Relaxed structures: amorphous Sb59Te23Se18

A learned potential made each cell by melting and quenching, and DFT then relaxed it at 0 K.

A cell of the glass, with its volume free (Sb58Se18Te23), relaxed in r2SCAN+rVV10:
99
Lattice="14.7743 0 0 0 14.7743 0 0 0 14.7743" pbc="T T T"
Se 12.016 2.287 0.013
Se 5.254 3.768 0.343
Sb 12.773 8.708 0.705
Se 8.198 1.551 0.772
Se 7.427 8.727 0.937
Sb 0.262 1.5 1.342
Sb 3.228 9.694 1.277
Sb 1.959 13.963 1.322
Sb 9.897 14.348 1.345
Sb 4.646 0.163 1.802
Sb 1.311 5.987 1.832
Te 12.413 11.741 1.876
Te 7.826 12.516 1.997
Se 10.945 7.429 2.113
Sb 9.523 9.807 2.16
Sb 5.485 6.638 2.484
Se 0.036 8.143 2.758
Sb 3.451 2.565 2.874
Te 14.139 4.364 3.111
Sb 5.379 9.478 3.201
Sb 10.249 3.146 3.283
Se 13.594 0.621 3.403
Sb 1.583 11.725 3.398
Sb 7.398 3.302 3.811
Sb 3.166 5.86 4.08
Sb 10.297 0.352 4.152
Sb 13.081 6.863 4.443
Te 3.862 12.923 4.523
Sb 13.898 13.004 4.582
Te 12.746 9.956 4.673
Sb 1.746 1.074 4.758
Sb 9.403 7.007 4.919
Se 8.462 9.396 4.863
Se 7.848 14.486 4.95
Se 4.169 2.091 5.333
Te 6.886 5.709 5.254
Sb 3.672 8.439 5.304
Se 11.266 4.222 5.484
Sb 0.823 3.694 5.641
Te 1.399 9.98 5.889
Sb 7.024 1.801 6.24
Se 14.735 6.709 6.525
Sb 13.129 2.833 6.856
Sb 11.159 10.227 6.939
Sb 11.324 13.186 6.916
Te 0.42 13.863 7.088
Sb 2.865 12.26 7.198
Sb 6.305 8.357 7.275
Te 10.16 6.868 7.696
Se 5.339 10.659 7.801
Te 9.446 2.248 7.888
Se 5.182 4.34 8.063
Sb 8.693 12.745 8.131
Sb 13.193 5.432 8.242
Te 1.504 2.532 8.577
Te 13.496 9.759 8.607
Te 4.371 14.618 8.61
Se 2.644 7.742 8.698
Sb 8.67 8.952 8.94
Sb 4.926 6.609 9.3
Sb 12.803 12.773 9.348
Sb 8.312 4.65 9.385
Sb 8.061 0.398 9.66
Sb 0.753 4.903 9.895
Te 12.255 0.885 10.026
Sb 4.132 2.869 10.113
Te 1.963 11.328 10.104
Sb 6.437 11.448 10.199
Sb 10.167 11.859 10.487
Te 10.772 4.501 10.857
Sb 4.166 13.089 10.989
Sb 7.722 7.28 11.13
Sb 2.79 8.792 11.102
Sb 12.338 9.258 11.14
Sb 14.742 0.799 11.407
Te 6.95 2.979 11.472
Sb 10.003 14.502 11.707
Sb 3.45 5.357 11.772
Sb 14.639 7.69 12.088
Sb 5.79 9.302 12.055
Sb 14.328 3.532 12.179
Sb 13.991 11.443 12.316
Te 7.096 13.649 12.496
Sb 10.263 6.768 12.64
Se 3.064 1.435 12.656
Sb 6.051 5.267 13.118
Sb 9.755 2.581 13.565
Sb 2.02 3.589 13.693
Se 0.503 9.624 13.748
Se 1.23 13.164 13.759
Te 10.323 9.823 13.924
Sb 13.652 0.108 14.003
Sb 5.472 1.373 14.015
Sb 11.795 12.403 13.962
Te 13.227 6.148 14.068
Sb 7.282 11.017 14.235
Te 4.445 11.633 14.399
Te 9.118 5.127 14.709
Te 4.014 7.219 14.748

A cell of the glass, with its volume free (Sb60Se18Te23), relaxed in r2SCAN+rVV10:
101
Lattice="14.8801 0 0 0 14.8801 0 0 0 14.8801" pbc="T T T"
Sb 12.253 6.069 0.073
Se 3.555 13.096 0.43
Te 0.08 5.497 0.66
Sb 6.926 12.578 0.864
Sb 12.559 13.366 1.102
Sb 9.92 2.275 1.321
Sb 12.701 1.346 1.608
Se 5.355 8.153 1.633
Te 1.243 1.4 1.749
Sb 1.109 10.214 2.028
Sb 9.245 11.53 2.058
Sb 3.784 5.151 2.21
Sb 10.713 4.948 2.285
Te 6.546 4.284 2.51
Sb 5.247 10.584 2.554
Sb 4.319 0.642 2.701
Te 8.661 8.122 2.901
Se 12.42 9.703 3.028
Te 10.598 13.699 3.159
Te 1.778 7.718 3.304
Te 14.75 13.051 3.304
Sb 7.133 14.811 3.298
Sb 1.586 3.575 3.458
Se 12.888 4.414 3.647
Sb 8.6 2.42 3.958
Sb 6.722 6.558 4.338
Sb 2.857 10.44 4.286
Sb 7.482 10.834 4.412
Sb 11.003 8.061 4.537
Sb 3.458 13.386 4.488
Sb 14.508 0.541 4.918
Sb 12.827 11.545 4.883
Sb 3.656 2.301 5.013
Sb 14.395 7.558 5.21
Sb 6.182 13.298 5.603
Te 10.838 1.413 5.706
Sb 11.879 4.121 6.025
Se 4.256 5.468 6.038
Se 8.516 5.669 6.055
Sb 2.122 0.241 6.37
Te 6.549 2.107 6.449
Sb 6.167 9.096 6.504
Sb 10.163 9.996 6.54
Sb 14.801 10.103 6.537
Se 13.295 14.17 6.901
Te 14.413 3.458 7.136
Sb 3.563 7.948 7.144
Sb 0.333 6.178 7.657
Sb 8.5 7.798 7.659
Te 8.851 13.565 7.669
Sb 5.667 4.435 7.946
Te 12.456 6.832 7.871
Sb 8.976 1.463 7.967
Sb 12.52 9.671 8.34
Se 3.263 10.612 8.315
Sb 0.201 13.281 8.599
Te 4.418 14.224 8.801
Se 3.482 3.309 8.864
Sb 5.79 10.909 8.887
Sb 3.907 6.883 9.81
Te 9.351 4.497 9.945
Sb 6.348 0.985 10.03
Se 11.788 1.453 9.967
Se 13.159 12.381 10.027
Te 0.753 0.781 10.273
Se 0.284 8.645 10.331
Te 6.193 8.426 10.388
Te 9.104 10.509 10.449
Sb 12.167 3.983 10.49
Sb 9.663 13.249 10.462
Sb 9.261 7.133 10.875
Sb 2.738 9.259 10.888
Sb 2.751 13.386 11.003
Sb 4.248 2.608 11.257
Te 0.783 4.679 11.324
Se 5.866 4.607 11.616
Te 11.904 7.438 11.602
Sb 13.164 14.816 11.714
Te 5.138 11.824 11.888
Sb 7.13 13.857 11.869
Se 8.82 1.852 12.253
Sb 11.628 10.263 12.467
Sb 0.159 7.143 12.598
Sb 0.589 11.251 12.87
Sb 11.227 3.919 13.294
Se 2.552 7.84 13.298
Te 10.798 13.282 13.482
Sb 7.328 3.621 13.551
Sb 2.549 14.77 13.631
Sb 7.743 10.693 13.671
Sb 13.303 2.103 13.787
Te 8.572 6.96 13.897
Sb 6.013 8.367 13.875
Se 0.163 13.644 13.923
Sb 1.122 3.353 13.968
Se 13.691 10.025 14.274
Sb 8.271 0.181 14.351
Te 5.663 1.602 14.579
Se 3.679 4.67 14.649
Sb 2.918 10.55 14.591
Sb 10.096 9.314 14.77

A cell of the glass, with its volume free (Sb58Se18Te23), relaxed in r2SCAN+rVV10:
99
Lattice="14.751 0 0 0 14.751 0 0 0 14.751" pbc="T T T"
Sb 5.565 4.105 0.173
Sb 10.698 11.697 0.232
Sb 3.067 1.902 0.302
Te 8.657 9.299 0.287
Sb 3.611 7.025 0.641
Te 7.976 2.734 0.721
Sb 13.108 4.299 0.845
Sb 1.919 12.638 0.935
Sb 6.47 13.13 0.867
Se 6.119 6.459 1.205
Sb 11.791 8.448 1.735
Sb 3.492 9.718 1.868
Te 11.547 2.214 2.076
Sb 7.621 0.53 2.522
Sb 9.214 7.477 2.636
Se 0.99 3.451 2.788
Sb 13.276 14.709 2.759
Sb 13.152 6.245 3.013
Se 0.341 12.21 3.095
Sb 4.762 0.914 3.302
Te 10.056 13.111 3.349
Te 4.802 3.741 3.356
Sb 1.293 8.753 3.484
Se 4.176 12.585 3.468
Sb 7.517 4.408 3.604
Sb 7.633 11.252 3.634
Sb 1.068 1.012 3.687
Se 2.742 6.587 3.732
Te 5.527 8.963 3.685
Sb 11.885 10.222 4.058
Te 10.819 5.363 4.369
Sb 9.31 9.269 4.942
Sb 0.894 4.972 4.965
Sb 2.047 12.706 5.049
Sb 11.723 14.644 5.202
Te 8.357 2.272 5.292
Se 6.888 6.305 5.433
Te 13.221 3.006 5.747
Sb 5.89 12.557 5.692
Sb 13.274 8.364 5.868
Sb 5.891 0.816 5.96
Sb 1.819 9.995 6.047
Te 13.787 13.077 6.427
Te 2.671 3.394 6.536
Sb 0.703 1.314 6.593
Sb 4.601 9.568 6.618
Sb 3.966 6.648 6.928
Sb 11.108 6.798 6.959
Se 10.616 11.455 7.317
Sb 7.893 5.516 7.727
Te 3.454 14.523 7.926
Sb 12.936 10.375 7.961
Sb 12.898 4.695 8.099
Te 7.706 8.418 8.143
Se 7.321 12.426 8.257
Sb 8.811 14.538 8.272
Te 1.472 7.062 8.397
Te 10.912 2.722 8.559
Sb 1.841 12.304 8.832
Sb 5.313 5.439 9.182
Te 6.983 1.782 9.293
Se 11.558 8.514 9.42
Sb 9.581 10.272 9.398
Te 3.879 10.445 9.56
Sb 12.353 13.89 9.595
Te 0.396 2.564 9.728
Sb 3.013 1.556 10.483
Se 9.471 5.702 10.505
Sb 6.098 7.938 10.484
Se 0.018 10.082 10.584
Sb 5.607 12.79 10.635
Se 9.906 14.012 10.633
Sb 9.407 3.119 10.917
Se 13.01 5.746 10.96
Te 2.322 6.499 10.975
Sb 1.602 13.869 11.289
Sb 13.712 0.891 11.551
Sb 13.496 12.092 11.789
Sb 7.148 0.476 12.007
Sb 7.34 10.869 11.992
Se 6.385 4.405 12.312
Sb 0.342 4.855 12.273
Sb 7.83 6.521 12.398
Te 11.241 10.528 12.412
Se 11.887 2.658 12.49
Sb 1.328 9.201 12.708
Se 2.986 3.169 12.81
Sb 3.528 12.419 12.807
Sb 12.016 7.22 12.919
Se 4.632 8.167 13.166
Sb 8.511 13.027 13.575
Sb 4.899 14.735 13.785
Sb 10.68 0.986 14.166
Sb 14.635 7.079 14.198
Se 12.376 13.829 14.216
Sb 5.937 10.109 14.382
Te 10.658 5.315 14.58
Te 0.744 0.358 14.692
Te 14.729 10.818 14.732

A cell of the glass, with its volume free (Sb60Se18Te23), relaxed in r2SCAN+rVV10:
101
Lattice="14.8945 0 0 0 14.8945 0 0 0 14.8945" pbc="T T T"
Sb 9.757 3.602 0.238
Se 2.365 6.823 0.19
Te 8.623 7.419 0.646
Sb 12.744 0.336 0.715
Sb 13.983 9.73 0.843
Se 4.227 14.072 0.763
Sb 13.963 4.628 0.951
Se 6.133 10.597 1.432
Se 11.592 8.934 1.473
Sb 3.57 4.99 1.712
Sb 1.949 0.086 1.816
Sb 7.541 4.779 1.756
Se 10.092 1.697 1.966
Sb 3.855 9.435 2.212
Se 13.3 12.052 2.194
Te 5.853 2.235 2.319
Te 11.546 5.372 2.284
Se 9.356 12.06 2.284
Sb 6.773 14.428 2.61
Se 1.552 12.542 2.82
Te 0.57 8.415 2.931
Sb 7.739 9.26 3.002
Te 13.965 1.087 3.247
Sb 11.365 10.769 3.311
Te 5.562 7.448 3.666
Te 1.631 4.525 3.774
Sb 3.804 11.791 3.934
Sb 11.239 3.117 3.988
Te 8.521 0.409 4.72
Te 8.823 4.472 4.747
Sb 12.577 7.415 4.76
Sb 14.891 10.528 4.862
Sb 12.103 14.453 4.937
Sb 6.579 2.492 5.221
Te 7.177 11.172 5.397
Te 4.219 0.364 5.51
Sb 2.526 6.493 5.606
Te 9.833 7.887 5.725
Te 13.151 4.902 5.95
Sb 1.197 14.005 6.136
Sb 0.679 1.993 6.167
Sb 6.757 6.629 6.227
Te 2.531 10.611 6.182
Se 13.799 8.876 6.633
Se 11.613 1.301 6.79
Sb 9.537 10.554 6.847
Te 13.53 12.866 6.78
Sb 4.493 4.906 6.961
Sb 7.01 13.919 7.032
Sb 3.064 1.662 7.785
Sb 0.53 6.31 7.792
Sb 5.569 8.701 7.823
Sb 10.038 4.114 8.025
Se 9.428 13.69 8.11
Sb 13.645 2.376 8.242
Te 6.528 1.675 8.299
Se 8.251 5.928 8.675
Sb 2.194 13.929 8.834
Te 5.545 12.253 8.993
Sb 12.15 7.075 9.132
Se 2.293 7.782 9.24
Sb 7.865 9.974 9.202
Se 0.972 4.181 9.342
Sb 0.106 10.101 9.349
Sb 4.582 6.492 9.418
Sb 8.819 2.192 9.823
Sb 12.171 11.038 9.885
Sb 14.641 0.082 9.961
Sb 11.699 4.546 10.445
Sb 9.254 12.634 10.525
Sb 9.896 8.075 10.686
Sb 7.451 4.589 10.89
Sb 14.083 7.931 11.076
Sb 6.575 13.789 11.137
Te 4.296 2.988 11.158
Sb 4.816 9.729 11.307
Se 1.502 11.178 11.341
Sb 13.29 13.008 11.606
Sb 3.353 0.334 11.676
Sb 14.875 5.149 11.729
Te 10.966 14.601 11.899
Se 6.682 8.024 12.056
Sb 9.753 5.655 12.329
Sb 11.524 9.698 12.444
Sb 0.761 1.293 12.474
Sb 2.342 9.065 12.72
Sb 2.716 5.25 12.918
Sb 6.047 11.702 13.072
Se 9.284 10.928 13.24
Te 8.304 1.715 13.459
Sb 3.392 12.759 13.584
Sb 4.644 1.821 13.78
Te 12.857 2.696 14.018
Te 5.994 4.845 14.149
Te 13.454 6.775 14.112
Sb 0.326 14.043 14.448
Sb 5.998 7.649 14.529
Sb 7.796 14.174 14.743
Sb 2.23 3.12 14.814
Sb 10.365 12.789 14.782
Se 2.459 10.612 14.866

A cell of the glass, with its volume free (Sb58Se18Te23), relaxed in r2SCAN+rVV10:
99
Lattice="14.8674 0 0 0 14.8674 0 0 0 14.8674" pbc="T T T"
Se 3.173 3.998 0.022
Sb 9.854 1.214 0.066
Sb 4.62 0.67 0.568
Te 14.666 11.646 0.581
Sb 5.623 5.291 0.663
Sb 9.44 12.37 0.666
Se 14.443 1.255 0.91
Sb 2.281 10.511 1.145
Te 11.855 13.805 1.078
Se 4.316 7.51 1.198
Sb 9.824 4.735 1.362
Se 8.141 6.697 1.46
Sb 2.047 6.237 1.639
Te 13.718 4.665 1.922
Sb 9.928 9.972 2.171
Se 2.623 14.806 2.165
Sb 1.474 2.375 2.315
Sb 13.149 7.362 2.323
Sb 6.829 1.767 2.412
Sb 7.097 9.638 2.591
Te 5.795 12.142 2.652
Sb 10.882 1.476 2.779
Sb 14.457 13.197 3.037
Sb 5.059 3.936 3.216
Te 0.775 8.384 3.234
Se 9.124 3.415 3.603
Sb 9.259 14.079 3.558
Sb 12.569 11.17 3.934
Sb 7.019 5.743 4.378
Te 1.797 11.989 4.493
Sb 3.793 14.065 4.595
Se 0.72 2.135 4.765
Te 5.244 7.959 4.936
Te 7.134 0.495 4.984
Te 10.082 7.521 5.071
Sb 12.722 2.041 5.407
Te 8.009 11.136 5.372
Te 13.455 5.788 5.552
Se 13.263 14.399 5.558
Te 2.382 4.953 5.668
Sb 10.977 12.909 5.69
Sb 14.18 10.067 6.064
Sb 10.2 4.292 6.538
Sb 2.447 0.737 6.597
Sb 3.031 7.543 6.69
Se 10.445 1.643 6.764
Sb 4.736 2.63 6.776
Sb 12.248 8.008 6.851
Sb 8.272 8.811 6.899
Te 7.445 4.777 7.016
Se 4.188 13.501 7.402
Sb 0.34 5.12 7.645
Se 14.291 2.658 7.813
Sb 2.439 11.601 7.787
Se 10.352 10.056 8.037
Te 13.186 11.616 8.273
Se 8.784 13.212 8.365
Se 6.131 1.18 8.526
Sb 0.38 13.557 8.452
Sb 4.925 6.768 8.726
Sb 6.544 11.848 8.783
Sb 3.833 4.121 9.093
Sb 11.987 0.202 9.428
Te 10.454 4.544 9.371
Sb 9.072 0.619 9.649
Sb 12.978 6.95 9.835
Sb 12.724 2.939 10.049
Sb 6.48 3.311 10.037
Sb 0.5 8.724 10.049
Sb 11.007 9.034 10.39
Te 3.386 10.977 10.413
Te 8.643 7.59 10.62
Sb 3.88 0.271 10.77
Sb 7.372 10.168 11.161
Sb 9.754 11.89 11.154
Sb 5.499 12.804 11.281
Sb 0.441 13.039 11.341
Sb 4.498 7.838 11.408
Te 0.996 2.053 11.765
Sb 1.82 6.835 11.853
Te 12.775 14.203 12.019
Te 14.362 10.411 12.064
Te 8.337 14.238 12.134
Sb 3.648 3.976 12.315
Se 5.76 5.719 12.319
Sb 5.615 1.86 12.41
Sb 13.329 6.072 12.656
Sb 11.71 2.494 13.028
Te 10.697 5.18 13.059
Sb 2.178 14.653 13.111
Se 10.648 11.031 13.525
Se 3.427 11.85 13.963
Sb 14.344 3.289 14.081
Sb 1.31 8.108 14.408
Sb 13.326 8.417 14.381
Sb 9.459 8.651 14.479
Te 6.822 9.592 14.465
Se 8.197 3.326 14.691
Sb 5.7 12.86 14.823

A cell of the glass, with its volume free (Sb60Se18Te23), relaxed in r2SCAN+rVV10:
101
Lattice="14.9005 0 0 0 14.9005 0 0 0 14.9005" pbc="T T T"
Sb 13.051 6.812 0.302
Te 12.344 10.414 0.661
Sb 9.071 13.808 0.849
Te 3.992 9.778 0.913
Te 7.505 11.459 0.875
Sb 0.786 8.061 1.01
Sb 4.919 12.495 1.307
Te 1.939 1.745 1.354
Sb 10.246 6.204 1.398
Sb 13.154 14.259 1.359
Sb 6.605 3.145 1.726
Se 10.899 2.211 1.805
Sb 6.41 7.125 1.906
Sb 14.87 11.958 1.901
Sb 2.323 5.919 2.086
Sb 9.93 9.028 2.172
Se 2.154 13.521 2.735
Sb 13.231 3.188 2.775
Se 7.897 5.127 2.92
Te 6.907 -0.001 3.097
Te 10.248 12.631 3.334
Se 14.824 8.808 3.381
Te 4.266 3.346 3.648
Se 11.933 5.353 3.589
Se 7.668 8.727 3.661
Sb 3.155 11.412 3.986
Sb 0.024 0.173 4.171
Te 0.87 4.871 4.274
Se 11.493 8.921 4.414
Sb 7.669 12.466 4.483
Sb 13.791 12.424 4.584
Te 4.237 8.137 4.713
Sb 13.77 6.895 4.821
Sb 4.819 0.697 4.935
Sb 8.893 2.399 5.079
Te 12.923 1.997 5.332
Sb 9.506 7.737 5.657
Sb 5.754 4.647 5.794
Sb 1.052 11.084 5.934
Sb 10.461 0.117 6.078
Sb 4.587 12.576 6.231
Sb 1.869 0.729 6.363
Sb 2.183 7.367 6.506
Se 9.776 4.362 6.629
Se 8.175 13.736 6.67
Sb 6.615 2.019 6.841
Sb 5.511 9.762 6.754
Se 8.756 9.919 6.806
Sb 10.909 11.488 7.055
Sb 3.371 4.86 7.388
Sb 13.04 9.491 7.476
Sb 2.102 13.082 7.744
Sb 13.002 5.148 7.792
Te 13.448 13.428 7.835
Te 11.232 7.407 8.234
Te 0.147 2.198 8.25
Sb 7.319 6.738 8.292
Sb 3.511 8.901 8.651
Te 10.439 1.141 8.773
Se 3.948 1.555 8.898
Sb 8.426 4.015 8.873
Te 0.181 6.632 9.051
Se 6.301 14.047 9.181
Sb 14.68 11.057 9.393
Sb 4.715 6.382 9.513
Sb 6.959 11.523 9.502
Sb 9.768 12.219 9.625
Sb 13.036 0.518 9.748
Sb 2.266 3.162 10.075
Sb 12.552 3.853 10.412
Sb 4.181 14.513 10.644
Te 7.709 8.223 10.669
Sb 10.237 9.643 10.758
Te 10.1 5.1 11.002
Se 6.068 3.114 11.143
Se 1.065 9.182 11.068
Sb 2.995 10.895 11.556
Sb 13.003 11.925 11.577
Sb 14.575 5.601 11.699
Sb 0.316 13.951 12.043
Te 2.249 1.716 12.448
Sb 12.634 7.622 12.481
Sb 6.953 11.679 12.461
Te 7.921 14.338 12.696
Sb 5.431 1.127 12.788
Sb 7.165 4.748 12.83
Te 11.566 0.972 12.871
Se 9.321 10.614 12.978
Sb 4.632 9.008 13.145
Te 2.808 6.889 13.231
Sb 14.304 9.881 13.181
Se 4.193 13.342 13.78
Sb 1.792 12.189 13.853
Sb 14.254 0.896 14.095
Se 8.283 2.798 14.207
Sb 11.449 12.89 14.315
Sb 10.876 3.351 14.371
Te 8.168 7.661 14.646
Se 13.812 4.356 14.733
Sb 1.7 4.071 14.819
Te 5.068 4.779 14.859
